Relaxed structures from a DFT study of C2H4 adsorbed on bare NiAl(110)

They can include metastable forms and reference structures, such as a clean host or a free molecule. Learned potentials proposed many of the starting structures, and made any amorphous part.

A slab (Al32C2H4Ni32), relaxed in r2SCAN+rVV10 with the first 32 atoms held:
70
Lattice="11.4299 0 0 -5.7149 8.0822 0 0 0 27" pbc="T T F"
Al 1.429 0 5
Al 4.286 0 5
Al 7.144 0 5
Al 10.001 0 5
Ni 0 2.021 5
Ni 2.857 2.021 5
Ni 5.715 2.021 5
Ni 8.572 2.021 5
Al -1.429 4.041 5
Al 1.429 4.041 5
Al 4.286 4.041 5
Al 7.144 4.041 5
Ni -2.857 6.062 5
Ni 0 6.062 5
Ni 2.857 6.062 5
Ni 5.715 6.062 5
Ni 0 0 7.021
Ni 2.857 0 7.021
Ni 5.715 0 7.021
Ni 8.572 0 7.021
Al -1.429 2.021 7.021
Al 1.429 2.021 7.021
Al 4.286 2.021 7.021
Al 7.144 2.021 7.021
Ni -2.857 4.041 7.021
Ni 0 4.041 7.021
Ni 2.857 4.041 7.021
Ni 5.715 4.041 7.021
Al -4.286 6.062 7.021
Al -1.429 6.062 7.021
Al 1.429 6.062 7.021
Al 4.286 6.062 7.021
Al 1.426 0.004 9.035
Al 4.289 0.004 9.027
Ni -0.004 2.029 9.01
Ni 2.854 2.038 9.048
Ni 5.729 2.029 8.999
Ni 8.572 2.013 9.015
Al -1.44 4.042 9.031
Al 7.156 4.042 9.03
Ni -2.858 6.071 9.015
Ni -0.015 6.055 8.999
Ni 5.72 6.055 9.011
Al 1.425 8.081 9.027
Al 4.289 8.08 9.035
Al 1.45 4.043 9.09
Al 4.266 4.041 9.089
Ni 2.861 6.046 9.051
Ni 2.855 0.008 10.935
Ni 5.714 0.002 10.941
Ni 5.777 4.035 10.93
Ni -0.059 4.051 10.932
Ni 2.859 8.08 10.934
Ni 0.001 0.002 10.953
Ni -2.858 4.043 10.955
Al 1.415 2.013 11.105
Al 4.334 1.982 11.059
Al 7.153 2.009 11.149
Al 9.995 2.014 11.145
Al -4.279 6.072 11.144
Al -1.439 6.077 11.149
Al 1.378 6.105 11.059
Al 4.301 6.077 11.104
Ni 2.86 4.05 11.259
C 2.384 3.573 13.218
C 3.393 4.567 13.201
H 2.655 2.566 13.523
H 1.373 3.861 13.481
H 4.408 4.28 13.452
H 3.127 5.577 13.504

A slab (Al32C2H4Ni32), relaxed in r2SCAN+rVV10 with the first 32 atoms held:
70
Lattice="11.4299 0 0 -5.7149 8.0822 0 0 0 27" pbc="T T F"
Al 1.429 0 5
Al 4.286 0 5
Al 7.144 0 5
Al 10.001 0 5
Ni 0 2.021 5
Ni 2.857 2.021 5
Ni 5.715 2.021 5
Ni 8.572 2.021 5
Al -1.429 4.041 5
Al 1.429 4.041 5
Al 4.286 4.041 5
Al 7.144 4.041 5
Ni -2.857 6.062 5
Ni 0 6.062 5
Ni 2.857 6.062 5
Ni 5.715 6.062 5
Ni 0 0 7.021
Ni 2.857 0 7.021
Ni 5.715 0 7.021
Ni 8.572 0 7.021
Al -1.429 2.021 7.021
Al 1.429 2.021 7.021
Al 4.286 2.021 7.021
Al 7.144 2.021 7.021
Ni -2.857 4.041 7.021
Ni 0 4.041 7.021
Ni 2.857 4.041 7.021
Ni 5.715 4.041 7.021
Al -4.286 6.062 7.021
Al -1.429 6.062 7.021
Al 1.429 6.062 7.021
Al 4.286 6.062 7.021
Al 7.141 0.003 9.035
Al 10.005 0.003 9.027
Ni 0.015 2.028 8.998
Ni 2.857 2.012 9.015
Ni 5.71 2.028 9.011
Al 1.441 4.041 9.031
Al 4.273 4.041 9.03
Ni -2.854 6.045 9.049
Ni 0.004 6.053 9.01
Ni 2.857 6.07 9.015
Ni 5.7 6.054 8.999
Al -4.29 8.079 9.027
Al -1.426 8.078 9.035
Ni 8.569 2.037 9.051
Al -1.45 4.04 9.09
Al 7.164 4.042 9.09
Ni 8.571 0.004 10.934
Ni 0.061 4.032 10.932
Ni 5.652 4.049 10.93
Ni -5.715 8.081 10.941
Ni -2.856 8.076 10.935
Ni 2.857 4.04 10.955
Ni 0 8.081 10.953
Al -1.378 1.979 11.06
Al 1.438 2.006 11.149
Al 4.279 2.011 11.144
Al 7.129 2.007 11.105
Al -1.415 6.071 11.105
Al 1.435 6.069 11.145
Al 4.277 6.074 11.149
Al 7.094 6.1 11.059
Ni 8.572 4.036 11.26
C 8.065 3.514 13.206
C -2.385 4.537 13.214
H 8.361 2.513 13.508
H 7.043 3.773 13.461
H -1.365 4.278 13.477
H -2.684 5.537 13.518

A slab (Al32C2H4Ni32), relaxed in r2SCAN+rVV10 with the first 32 atoms held:
70
Lattice="11.4299 0 0 -5.7149 8.0822 0 0 0 27" pbc="T T F"
Al 1.429 0 5
Al 4.286 0 5
Al 7.144 0 5
Al 10.001 0 5
Ni 0 2.021 5
Ni 2.857 2.021 5
Ni 5.715 2.021 5
Ni 8.572 2.021 5
Al -1.429 4.041 5
Al 1.429 4.041 5
Al 4.286 4.041 5
Al 7.144 4.041 5
Ni -2.857 6.062 5
Ni 0 6.062 5
Ni 2.857 6.062 5
Ni 5.715 6.062 5
Ni 0 0 7.021
Ni 2.857 0 7.021
Ni 5.715 0 7.021
Ni 8.572 0 7.021
Al -1.429 2.021 7.021
Al 1.429 2.021 7.021
Al 4.286 2.021 7.021
Al 7.144 2.021 7.021
Ni -2.857 4.041 7.021
Ni 0 4.041 7.021
Ni 2.857 4.041 7.021
Ni 5.715 4.041 7.021
Al -4.286 6.062 7.021
Al -1.429 6.062 7.021
Al 1.429 6.062 7.021
Al 4.286 6.062 7.021
Al 4.287 0.001 9.042
Al 7.141 0 9.036
Al 10 0.005 9.041
Ni 0.001 2.021 9.01
Ni 2.856 2.021 9.011
Ni 5.718 2.021 9.013
Ni 8.57 2.021 9.013
Al -1.43 4.041 9.043
Al 1.426 4.043 9.037
Al 4.287 4.037 9.04
Al 7.146 4.043 9.036
Ni -2.858 6.062 9.01
Ni 0 6.062 9.01
Ni 2.871 6.062 9.036
Ni 5.701 6.063 9.036
Al -4.284 8.081 9.036
Ni 2.856 0.003 10.947
Ni 5.717 0.003 10.946
Ni 0.002 4.039 10.947
Ni 2.856 4.045 10.938
Ni 5.718 4.044 10.937
Ni 8.57 4.04 10.946
Ni -5.713 8.08 10.938
Ni 2.854 8.08 10.937
Al 1.429 2.021 11.137
Al 4.288 2.022 11.133
Al 7.144 2.021 11.143
Al 9.999 2.021 11.133
Al -4.272 6.061 11.121
Al -1.429 6.062 11.133
Al 1.415 6.064 11.121
Al 4.286 6.063 11.257
C 4.292 6.744 13.849
H 3.354 4.837 13.872
H 5.197 4.821 13.872
C 4.281 5.399 13.851
H 3.376 7.323 13.865
H 5.219 7.306 13.868

A slab (Al32C2H4Ni32), relaxed in rev-vdW-DF2 with the first 32 atoms held:
70
Lattice="11.5225 0 0 -5.7612 8.1476 0 0 0 27.2187" pbc="T T F"
Al 1.441 0 5.04
Al 4.321 0 5.04
Al 7.202 0 5.04
Al 10.082 0 5.04
Ni 0 2.037 5.04
Ni 2.88 2.037 5.04
Ni 5.761 2.037 5.04
Ni 8.641 2.037 5.04
Al -1.441 4.074 5.04
Al 1.441 4.074 5.04
Al 4.321 4.074 5.04
Al 7.202 4.074 5.04
Ni -2.88 6.111 5.04
Ni 0 6.111 5.04
Ni 2.88 6.111 5.04
Ni 5.761 6.111 5.04
Ni 0 0 7.078
Ni 2.88 0 7.078
Ni 5.761 0 7.078
Ni 8.641 0 7.078
Al -1.441 2.037 7.078
Al 1.441 2.037 7.078
Al 4.321 2.037 7.078
Al 7.202 2.037 7.078
Ni -2.88 4.074 7.078
Ni 0 4.074 7.078
Ni 2.88 4.074 7.078
Ni 5.761 4.074 7.078
Al -4.321 6.111 7.078
Al -1.441 6.111 7.078
Al 1.441 6.111 7.078
Al 4.321 6.111 7.078
Al 7.199 0.002 9.11
Al 10.086 0.002 9.103
Ni 0.011 2.046 9.067
Ni 2.88 2.029 9.084
Ni 5.758 2.046 9.077
Ni 8.641 2.054 9.12
Al 1.453 4.074 9.104
Al 4.308 4.074 9.104
Ni -2.88 6.094 9.119
Ni 0.003 6.102 9.077
Ni 2.881 6.119 9.084
Ni 5.75 6.102 9.067
Al -4.325 8.147 9.103
Al -1.438 8.146 9.109
Al -1.465 4.073 9.172
Al 7.226 4.075 9.172
Ni 0 0 11.034
Ni 5.761 0 11.044
Ni 8.641 0.005 11.027
Ni 0.064 4.067 11.022
Ni 2.881 4.074 11.047
Ni 5.697 4.081 11.022
Ni -2.88 8.143 11.027
Al -1.391 2.001 11.163
Al 4.313 2.029 11.245
Al 7.186 2.025 11.195
Al -1.424 6.123 11.195
Al 1.448 6.12 11.245
Al 7.152 6.147 11.163
Al 1.45 2.024 11.251
Al 4.311 6.124 11.251
Ni -2.88 4.074 11.38
C 8.161 3.555 13.361
C -2.399 4.59 13.361
H 8.472 2.544 13.641
H 7.124 3.794 13.602
H -1.361 4.35 13.601
H -2.709 5.601 13.642

A slab (Al32C2H4Ni32), relaxed in vdW-DF2 with the first 32 atoms held:
70
Lattice="11.7522 0 0 -5.8761 8.3101 0 0 0 27.7614" pbc="T T F"
Al 1.469 0 5.141
Al 4.407 0 5.141
Al 7.346 0 5.141
Al 10.283 0 5.141
Ni 0 2.078 5.141
Ni 2.938 2.078 5.141
Ni 5.876 2.078 5.141
Ni 8.814 2.078 5.141
Al -1.469 4.155 5.141
Al 1.469 4.155 5.141
Al 4.407 4.155 5.141
Al 7.346 4.155 5.141
Ni -2.938 6.233 5.141
Ni 0 6.233 5.141
Ni 2.938 6.233 5.141
Ni 5.876 6.233 5.141
Ni 0 0 7.219
Ni 2.938 0 7.219
Ni 5.876 0 7.219
Ni 8.814 0 7.219
Al -1.469 2.078 7.219
Al 1.469 2.078 7.219
Al 4.407 2.078 7.219
Al 7.346 2.078 7.219
Ni -2.938 4.155 7.219
Ni 0 4.155 7.219
Ni 2.938 4.155 7.219
Ni 5.876 4.155 7.219
Al -4.407 6.233 7.219
Al -1.469 6.233 7.219
Al 1.469 6.233 7.219
Al 4.407 6.233 7.219
Al 1.469 0.001 9.313
Al 4.407 0.001 9.311
Al 7.345 0 9.31
Al 10.284 0.001 9.311
Ni 0.001 2.078 9.252
Ni 2.938 2.078 9.253
Ni 5.876 2.079 9.252
Ni 8.814 2.079 9.253
Al -1.467 4.156 9.31
Al 1.469 4.156 9.313
Al 4.406 4.156 9.31
Al 7.345 4.157 9.31
Ni -2.938 6.234 9.251
Ni 0 6.234 9.253
Ni 2.938 6.233 9.253
Ni 5.876 6.234 9.252
Ni 0 0 11.281
Ni 2.938 0 11.281
Ni 5.877 0.001 11.278
Ni 8.814 0.001 11.277
Ni -2.937 4.155 11.275
Ni -0.001 4.156 11.281
Ni 2.94 4.156 11.281
Ni 5.875 4.154 11.276
Al -1.467 2.077 11.471
Al 1.469 2.078 11.474
Al 4.407 2.078 11.473
Al 7.345 2.077 11.483
Al -4.407 6.231 11.475
Al -1.469 6.234 11.474
Al 1.47 6.234 11.476
Al 4.408 6.233 11.476
H 8.72 3.314 14.884
H 6.249 3.425 14.882
C 6.779 2.514 15.138
C 8.111 2.455 15.138
H 8.643 1.544 15.388
H 6.168 1.655 15.389

A slab (Al32C2H4Ni32), relaxed in RPBE with the first 32 atoms held:
70
Lattice="11.6665 0 0 -5.8332 8.2494 0 0 0 27.5589" pbc="T T F"
Al 1.459 0 5.104
Al 4.375 0 5.104
Al 7.292 0 5.104
Al 10.208 0 5.104
Ni 0 2.063 5.104
Ni 2.916 2.063 5.104
Ni 5.833 2.063 5.104
Ni 8.749 2.063 5.104
Al -1.459 4.125 5.104
Al 1.459 4.125 5.104
Al 4.375 4.125 5.104
Al 7.292 4.125 5.104
Ni -2.916 6.188 5.104
Ni 0 6.188 5.104
Ni 2.916 6.188 5.104
Ni 5.833 6.188 5.104
Ni 0 0 7.166
Ni 2.916 0 7.166
Ni 5.833 0 7.166
Ni 8.749 0 7.166
Al -1.459 2.063 7.166
Al 1.459 2.063 7.166
Al 4.375 2.063 7.166
Al 7.292 2.063 7.166
Ni -2.916 4.125 7.166
Ni 0 4.125 7.166
Ni 2.916 4.125 7.166
Ni 5.833 4.125 7.166
Al -4.375 6.188 7.166
Al -1.459 6.188 7.166
Al 1.459 6.188 7.166
Al 4.375 6.188 7.166
Al 1.453 0 9.222
Al 4.378 0 9.228
Al 7.288 0.001 9.228
Al 10.214 0.001 9.222
Ni 0.006 2.074 9.179
Ni 2.916 2.055 9.192
Ni 5.835 2.074 9.187
Ni 8.749 2.074 9.221
Al 1.47 4.125 9.223
Al 4.362 4.125 9.222
Ni -2.916 6.176 9.22
Ni -0.002 6.176 9.187
Ni 2.917 6.195 9.192
Ni 5.827 6.176 9.179
Al -1.489 4.124 9.3
Al 7.322 4.126 9.3
Ni 0 0 11.185
Ni 5.833 0 11.194
Ni 8.749 0.008 11.176
Ni 0.065 4.119 11.172
Ni 2.917 4.125 11.196
Ni 5.767 4.131 11.172
Ni -2.916 8.242 11.176
Al -1.413 2.032 11.291
Al 7.275 2.054 11.321
Al -1.442 6.196 11.321
Al 7.246 6.218 11.291
Al 1.468 2.049 11.366
Al 4.365 2.053 11.361
Al 1.468 6.197 11.361
Al 4.365 6.201 11.367
Ni -2.917 4.125 11.597
C 8.261 3.616 13.617
C -2.429 4.635 13.617
H 7.222 3.865 13.833
H -1.39 4.386 13.833
H 8.552 2.593 13.865
H -2.72 5.657 13.865
